Relaxed structures: Fd-3m MgCu2(111) on R-3m Bi2Se3(0001)

3 cells of MgCu2(111) on 4 of Bi2Se3(0001), with [1-21] along [1-210]; the film is strained by −2.4% and −2.4% in the plane and +1.7% along its normal. The learned potential PET-MAD placed the film on the substrate, for up to three pairs of terminations. DFT then relaxed up to 6 Å on each side of the interface, with the rest of the substrate held and the rest of the film rigid, and the same atoms of each slab alone.

The interface (24 Bi, 36 Cu, 18 Mg and 36 Se atoms), relaxed in r2SCAN+rVV10:
114
Lattice="8.2951 0 0 -4.1476 7.1838 0 0 0 53.76" pbc="T T F"
Se 0.008 0.007 7.31
Se 4.156 0.007 7.31
Se -2.066 3.599 7.31
Se 2.082 3.599 7.31
Bi 2.08 1.204 8.848
Bi 6.228 1.204 8.848
Bi 0.006 4.795 8.848
Bi 4.154 4.795 8.848
Se 0.005 2.398 10.785
Se 4.153 2.398 10.785
Se -2.069 5.99 10.785
Se 2.079 5.99 10.785
Bi 0 0 12.704
Bi 4.148 0 12.704
Bi -2.074 3.592 12.704
Bi 2.074 3.592 12.704
Se 2.074 1.197 14.263
Se 6.221 1.197 14.263
Se 0 4.789 14.263
Se 4.148 4.789 14.263
Se 0 2.395 17.009
Se 4.148 2.395 17.009
Se -2.074 5.986 17.009
Se 2.074 5.986 17.009
Bi 0 0 18.568
Bi 4.148 0 18.568
Bi -2.074 3.592 18.568
Bi 2.074 3.592 18.568
Se 2.074 1.197 20.504
Se 6.221 1.197 20.504
Se 0 4.789 20.504
Se 4.148 4.789 20.504
Bi 0 2.395 22.439
Bi 4.148 2.395 22.439
Bi -2.074 5.986 22.439
Bi 2.074 5.986 22.439
Se 0 0 23.998
Se 4.148 0 23.998
Se -2.074 3.592 23.998
Se 2.074 3.592 23.998
Se 2.074 1.197 26.744
Se 6.221 1.197 26.744
Se 0 4.789 26.744
Se 4.148 4.789 26.744
Bi 0 2.395 28.303
Bi 4.148 2.395 28.303
Bi -2.074 5.986 28.303
Bi 2.074 5.986 28.303
Se 4.157 0.066 30.143
Se -4.117 7.151 30.21
Se 2.016 3.637 30.278
Se 6.203 3.557 30.277
Bi 6.523 0.373 32.221
Bi 4.339 3.99 32.24
Bi 0.5 5.103 32.184
Bi 2.676 1.408 32.364
Se 1.168 3.141 34.071
Se 4.113 0.019 34.502
Se 4.116 7.02 34.514
Se 5.957 3.516 34.657
Mg 6.334 1.151 35.841
Mg -1.999 5.903 35.81
Mg 2.38 3.617 36.168
Cu -0.428 3.555 36.359
Cu 3.574 1.147 36.53
Cu 3.547 5.966 36.523
Mg 0.851 1.15 37.073
Mg 0.832 5.964 37.142
Mg 5.051 3.547 37.171
Cu -1.192 2.353 38.444
Cu 5.032 1.163 38.514
Cu 2.945 2.356 38.506
Cu 0.859 3.559 38.48
Cu -1.196 4.762 38.452
Cu 2.947 4.772 38.518
Cu -3.263 5.954 38.483
Cu -1.213 7.142 38.543
Cu 2.94 7.163 38.559
Mg 0.88 1.179 40.041
Mg 5.024 3.573 40.057
Mg 0.873 5.97 40.069
Cu 2.257 3.579 40.53
Cu 6.416 1.213 40.557
Cu -1.889 5.956 40.551
Mg 3.643 1.188 41.048
Mg -0.496 3.584 41.04
Mg 3.645 5.98 41.046
Cu 5.722 0.001 42.585
Cu -0.502 1.196 42.585
Cu 1.574 2.395 42.585
Cu 5.722 2.392 42.586
Cu 3.646 3.591 42.585
Cu -2.574 4.79 42.585
Cu 1.574 4.786 42.586
Cu -0.502 5.985 42.585
Cu -2.573 7.181 42.586
Mg 3.647 1.194 44.065
Mg -0.501 3.588 44.065
Mg 3.647 5.983 44.065
Cu 0.881 1.196 44.586
Cu 5.028 3.591 44.586
Cu 0.881 5.985 44.586
Mg 6.41 1.194 45.211
Mg 2.263 3.589 45.211
Mg -1.885 5.984 45.211
Cu 4.329 0.01 46.543
Cu 2.278 1.193 46.541
Cu 0.182 2.404 46.543
Cu 4.328 2.38 46.54
Cu -1.87 3.587 46.541
Cu 0.181 4.774 46.54
Cu 4.329 4.799 46.543
Cu 2.278 5.982 46.541
Cu -3.967 7.169 46.54

The strained slab of Fd-3m MgCu2(111) alone (36 Cu and 18 Mg atoms), relaxed in r2SCAN+rVV10:
54
Lattice="8.2951 0 0 -4.1476 7.1838 0 0 0 24" pbc="T T F"
Mg 6.391 1.16 6.703
Mg 2.243 3.554 6.703
Mg -1.904 5.949 6.702
Cu 3.633 1.171 7.211
Cu -0.515 3.566 7.211
Cu 3.633 5.96 7.211
Mg 0.863 1.162 7.751
Mg 5.01 3.557 7.751
Mg 0.862 5.952 7.751
Cu 5.013 1.164 9.247
Cu -1.21 2.362 9.237
Cu 2.936 2.363 9.246
Cu 0.866 3.558 9.246
Cu -1.212 4.758 9.247
Cu 2.938 4.756 9.237
Cu -3.282 5.953 9.247
Cu -1.21 7.151 9.237
Cu 2.936 7.153 9.246
Mg 0.87 1.173 10.752
Mg 5.017 3.568 10.751
Mg 0.87 5.962 10.752
Cu 6.403 1.179 11.268
Cu 2.255 3.574 11.268
Cu -1.892 5.968 11.269
Mg 3.634 1.172 11.769
Mg -0.513 3.567 11.769
Mg 3.634 5.962 11.769
Cu -0.514 1.172 13.293
Cu 1.561 2.371 13.293
Cu 5.709 2.367 13.293
Cu 3.633 3.566 13.293
Cu -2.586 4.765 13.293
Cu 1.561 4.762 13.293
Cu -0.514 5.961 13.293
Cu -2.586 7.156 13.293
Cu 1.561 7.16 13.293
Mg 3.634 1.169 14.772
Mg -0.513 3.564 14.772
Mg 3.634 5.958 14.772
Cu 0.868 1.171 15.294
Cu 5.016 3.566 15.294
Cu 0.868 5.961 15.294
Mg 6.398 1.17 15.919
Mg 2.25 3.564 15.919
Mg -1.897 5.959 15.919
Cu 2.265 1.168 17.249
Cu 4.316 2.355 17.248
Cu -1.883 3.563 17.249
Cu 0.168 4.75 17.248
Cu 2.265 5.957 17.249
Cu -3.979 7.144 17.248
Cu 0.169 2.38 17.25
Cu 4.316 4.774 17.25
Cu 0.169 7.169 17.25

The interface (24 Bi, 36 Cu, 18 Mg and 36 Se atoms), relaxed in r2SCAN+rVV10:
114
Lattice="8.2951 0 0 -4.1476 7.1838 0 0 0 53.76" pbc="T T F"
Se 0.008 0.007 7.319
Se 4.156 0.007 7.319
Se -2.066 3.599 7.319
Se 2.082 3.599 7.319
Bi 2.08 1.204 8.857
Bi 6.228 1.204 8.857
Bi 0.006 4.795 8.857
Bi 4.154 4.795 8.857
Se 0.005 2.398 10.794
Se 4.153 2.398 10.794
Se -2.069 5.99 10.794
Se 2.079 5.99 10.794
Bi 0 0 12.713
Bi 4.148 0 12.713
Bi -2.074 3.592 12.713
Bi 2.074 3.592 12.713
Se 2.074 1.197 14.272
Se 6.221 1.197 14.272
Se 0 4.789 14.272
Se 4.148 4.789 14.272
Se 0 2.395 17.018
Se 4.148 2.395 17.018
Se -2.074 5.986 17.018
Se 2.074 5.986 17.018
Bi 0 0 18.577
Bi 4.148 0 18.577
Bi -2.074 3.592 18.577
Bi 2.074 3.592 18.577
Se 2.074 1.197 20.512
Se 6.221 1.197 20.512
Se 0 4.789 20.512
Se 4.148 4.789 20.512
Bi 0 2.395 22.448
Bi 4.148 2.395 22.448
Bi -2.074 5.986 22.448
Bi 2.074 5.986 22.448
Se 0 0 24.007
Se 4.148 0 24.007
Se -2.074 3.592 24.007
Se 2.074 3.592 24.007
Se 2.074 1.197 26.753
Se 6.221 1.197 26.753
Se 0 4.789 26.753
Se 4.148 4.789 26.753
Bi 0 2.395 28.312
Bi 4.148 2.395 28.312
Bi -2.074 5.986 28.312
Bi 2.074 5.986 28.312
Se 4.149 0.013 30.296
Se 2.079 3.598 30.29
Se 6.195 3.599 30.281
Se 4.151 7.167 30.28
Bi -0.062 4.812 32.149
Bi 4.128 4.788 32.128
Bi 2.086 1.211 32.155
Bi 6.211 1.171 32.154
Se 4.129 2.361 33.816
Se -2.08 5.99 33.82
Se 2.02 6.009 33.812
Se -0.018 2.409 33.89
Cu 3.458 1.157 35.948
Cu 3.445 3.571 35.949
Cu -0.713 5.972 35.931
Cu 1.345 7.14 35.946
Cu 7.593 1.162 35.982
Cu 1.36 2.367 36.001
Cu -0.716 3.551 36.005
Cu 5.494 4.761 35.96
Cu 3.438 5.939 35.954
Mg 5.517 2.366 37.372
Mg 1.361 4.76 37.364
Mg -2.785 7.159 37.366
Cu 2.729 2.361 37.939
Cu -1.392 4.745 37.937
Cu 2.753 7.178 37.934
Mg 4.13 4.768 38.441
Mg -0.018 7.158 38.434
Mg -0.014 2.377 38.498
Cu 4.141 2.389 39.937
Cu -2.083 5.982 39.936
Cu 2.066 5.981 39.941
Cu 2.066 1.192 39.973
Cu 6.209 1.19 39.967
Cu 2.068 3.587 39.967
Cu 6.212 3.587 39.966
Cu -0.01 4.789 39.969
Cu 4.138 7.173 39.968
Mg -0.007 2.392 41.491
Mg 4.141 4.787 41.491
Mg -0.007 7.181 41.491
Cu 5.523 2.391 41.989
Cu 1.375 4.785 41.989
Cu -2.772 7.18 41.989
Mg 2.757 2.391 42.49
Mg -1.391 4.786 42.49
Mg 2.756 7.18 42.49
Cu 0.68 1.195 44.004
Cu 4.828 1.195 44.006
Cu 6.902 2.389 44.009
Cu 0.68 3.589 44.006
Cu 4.828 3.589 44.004
Cu 2.754 4.784 44.009
Cu 0.681 5.984 44.004
Cu 4.827 5.984 44.006
Cu -1.393 7.178 44.009
Mg 2.755 2.39 45.496
Mg -1.392 4.785 45.496
Mg 2.755 7.179 45.496
Cu -0.007 2.391 46.029
Cu 4.14 4.786 46.029
Cu -0.007 7.18 46.029
Mg 5.52 2.391 46.522
Mg 1.373 4.786 46.522
Mg -2.775 7.181 46.522

The strained slab of Fd-3m MgCu2(111) alone (36 Cu and 18 Mg atoms), relaxed in r2SCAN+rVV10:
54
Lattice="8.2951 0 0 -4.1476 7.1838 0 0 0 24" pbc="T T F"
Cu 3.433 1.143 6.737
Cu 7.578 1.169 6.714
Cu 1.333 2.354 6.737
Cu -0.714 3.537 6.737
Cu 3.43 3.564 6.715
Cu 5.481 4.749 6.738
Cu 3.433 5.932 6.738
Cu -0.717 5.959 6.715
Cu 1.333 7.143 6.738
Mg 5.502 2.361 8.052
Mg 1.354 4.755 8.054
Mg -2.793 7.15 8.054
Cu 2.734 2.355 8.683
Cu -1.414 4.749 8.683
Cu 2.734 7.145 8.683
Mg -0.026 2.364 9.212
Mg 4.122 4.758 9.212
Mg -0.026 7.153 9.212
Cu 2.055 1.177 10.693
Cu 6.203 1.18 10.69
Cu 4.131 2.377 10.689
Cu 2.056 3.575 10.689
Cu 6.202 3.572 10.693
Cu -0.017 4.772 10.689
Cu -2.092 5.97 10.689
Cu 2.055 5.967 10.692
Cu 4.131 7.166 10.689
Mg -0.021 2.372 12.219
Mg 4.127 4.766 12.219
Mg -0.021 7.161 12.219
Cu 5.509 2.37 12.717
Cu 1.361 4.765 12.717
Cu -2.786 7.159 12.717
Mg 2.743 2.371 13.218
Mg -1.405 4.765 13.218
Mg 2.743 7.16 13.218
Cu 0.667 1.174 14.733
Cu 4.814 1.175 14.734
Cu 6.888 2.369 14.737
Cu 0.666 3.569 14.734
Cu 4.814 3.569 14.733
Cu 2.74 4.764 14.737
Cu 0.667 5.964 14.733
Cu 4.814 5.964 14.734
Cu -1.407 7.158 14.737
Mg 2.741 2.37 16.225
Mg -1.406 4.764 16.225
Mg 2.741 7.159 16.225
Cu -0.021 2.371 16.757
Cu 4.126 4.766 16.757
Cu -0.021 7.16 16.757
Mg 5.506 2.371 17.25
Mg 1.359 4.766 17.25
Mg -2.789 7.16 17.25

The interface (24 Bi, 36 Cu, 18 Mg and 36 Se atoms), relaxed in r2SCAN+rVV10:
114
Lattice="8.2951 0 0 -4.1476 7.1838 0 0 0 53.76" pbc="T T F"
Se 0.008 0.007 6.941
Se 4.156 0.007 6.941
Se -2.066 3.599 6.941
Se 2.082 3.599 6.941
Bi 2.08 1.204 8.48
Bi 6.228 1.204 8.48
Bi 0.006 4.795 8.48
Bi 4.154 4.795 8.48
Se 0.005 2.398 10.416
Se 4.153 2.398 10.416
Se -2.069 5.99 10.416
Se 2.079 5.99 10.416
Bi 0 0 12.335
Bi 4.148 0 12.335
Bi -2.074 3.592 12.335
Bi 2.074 3.592 12.335
Se 2.074 1.197 13.894
Se 6.221 1.197 13.894
Se 0 4.789 13.894
Se 4.148 4.789 13.894
Se 0 2.395 16.641
Se 4.148 2.395 16.641
Se -2.074 5.986 16.641
Se 2.074 5.986 16.641
Bi 0 0 18.2
Bi 4.148 0 18.2
Bi -2.074 3.592 18.2
Bi 2.074 3.592 18.2
Se 2.074 1.197 20.135
Se 6.221 1.197 20.135
Se 0 4.789 20.135
Se 4.148 4.789 20.135
Bi 0 2.395 22.071
Bi 4.148 2.395 22.071
Bi -2.074 5.986 22.071
Bi 2.074 5.986 22.071
Se 0 0 23.629
Se 4.148 0 23.629
Se -2.074 3.592 23.629
Se 2.074 3.592 23.629
Se 2.074 1.197 26.376
Se 6.221 1.197 26.376
Se 0 4.789 26.376
Se 4.148 4.789 26.376
Bi 0 2.395 27.935
Bi 4.148 2.395 27.935
Bi -2.074 5.986 27.935
Bi 2.074 5.986 27.935
Se 4.144 7.18 29.831
Se -2.064 3.591 29.956
Se 2.042 3.596 29.972
Se 0.026 7.169 29.956
Bi -0.028 4.802 31.621
Bi 6.314 1.124 31.796
Bi 1.949 1.156 31.828
Bi 4.143 4.914 31.834
Se 4.135 2.397 33.081
Se 2.081 6.015 33.641
Se -0.007 2.343 33.658
Se -2.134 5.998 33.695
Mg 4.097 7.178 35.234
Mg -0.038 4.759 35.263
Mg 4.096 2.368 35.57
Cu -2.125 5.972 36.747
Cu -0.058 2.376 36.776
Cu 2.027 5.96 36.767
Cu 2.033 1.162 36.893
Cu 6.179 1.19 36.879
Cu 2.029 3.587 36.869
Cu 6.181 3.559 36.874
Cu 4.08 4.768 36.886
Cu -0.068 7.158 36.877
Mg -0.045 4.78 38.279
Mg 4.104 7.171 38.265
Mg 4.104 2.386 38.41
Cu 1.315 2.396 38.869
Cu 5.512 4.809 38.863
Cu 1.352 7.153 38.866
Mg 6.889 2.39 39.394
Mg 2.721 4.801 39.394
Mg -1.43 7.171 39.396
Cu 6.886 0.011 40.89
Cu 0.66 1.206 40.894
Cu 4.809 1.206 40.893
Cu 2.731 2.407 40.897
Cu 0.659 3.606 40.899
Cu 4.81 3.606 40.89
Cu -1.411 4.8 40.898
Cu 0.658 5.996 40.898
Cu 4.806 6.001 40.893
Mg 2.74 0.02 42.401
Mg 6.888 2.414 42.401
Mg 2.74 4.809 42.401
Cu 8.269 0.023 42.933
Cu 4.122 2.418 42.933
Cu -0.026 4.813 42.933
Mg 5.503 0.02 43.425
Mg 1.355 2.414 43.425
Mg 5.503 4.809 43.425
Cu 1.353 0.02 44.943
Cu 3.426 1.221 44.936
Cu 7.578 1.221 44.938
Cu 5.501 2.415 44.943
Cu -0.722 3.616 44.936
Cu 3.43 3.615 44.938
Cu 1.353 4.809 44.943
Cu -0.717 6.01 44.938
Cu 3.426 6.01 44.936
Mg 5.503 0.02 46.424
Mg 1.356 2.415 46.424
Mg 5.503 4.809 46.424
Cu 2.739 0.023 46.896
Cu 6.887 2.417 46.896
Cu 2.739 4.812 46.896

The strained slab of Fd-3m MgCu2(111) alone (36 Cu and 18 Mg atoms), relaxed in r2SCAN+rVV10:
54
Lattice="8.2951 0 0 -4.1476 7.1838 0 0 0 25.6" pbc="T T F"
Mg 4.089 2.367 7.107
Mg -0.058 4.762 7.107
Mg 4.089 7.157 7.107
Cu 2.024 1.162 8.429
Cu 6.171 1.183 8.426
Cu -0.07 2.371 8.428
Cu 2.023 3.578 8.426
Cu 6.171 3.557 8.429
Cu 4.078 4.766 8.428
Cu -2.124 5.973 8.426
Cu 2.024 5.952 8.429
Cu -0.07 7.16 8.428
Mg 4.094 2.373 9.984
Mg -0.054 4.768 9.984
Mg 4.094 7.163 9.984
Cu 1.331 2.377 10.458
Cu 5.478 4.772 10.458
Cu 1.331 7.167 10.458
Mg 6.862 2.378 10.989
Mg 2.715 4.773 10.989
Mg -1.433 7.168 10.989
Cu 0.643 1.185 12.494
Cu 4.791 1.185 12.494
Cu 2.716 2.382 12.494
Cu 0.644 3.579 12.494
Cu 4.79 3.58 12.494
Cu -1.431 4.777 12.494
Cu 0.643 5.974 12.494
Cu 4.791 5.974 12.494
Cu 2.716 7.171 12.494
Mg 6.865 2.381 13.993
Mg 2.717 4.776 13.993
Mg -1.43 7.171 13.993
Cu 4.099 2.385 14.526
Cu -0.049 4.78 14.526
Cu 4.099 7.174 14.526
Mg 1.333 2.381 15.018
Mg 5.48 4.776 15.018
Mg 1.333 7.171 15.018
Cu 3.403 1.188 16.529
Cu 7.555 1.188 16.531
Cu 5.478 2.382 16.536
Cu -0.744 3.583 16.529
Cu 3.408 3.582 16.531
Cu 1.33 4.776 16.536
Cu -0.74 5.977 16.531
Cu 3.403 5.977 16.529
Cu -2.817 7.171 16.536
Mg 1.333 2.382 18.017
Mg 5.481 4.777 18.017
Mg 1.333 7.171 18.017
Cu 6.864 2.385 18.488
Cu 2.716 4.779 18.488
Cu -1.431 7.174 18.488
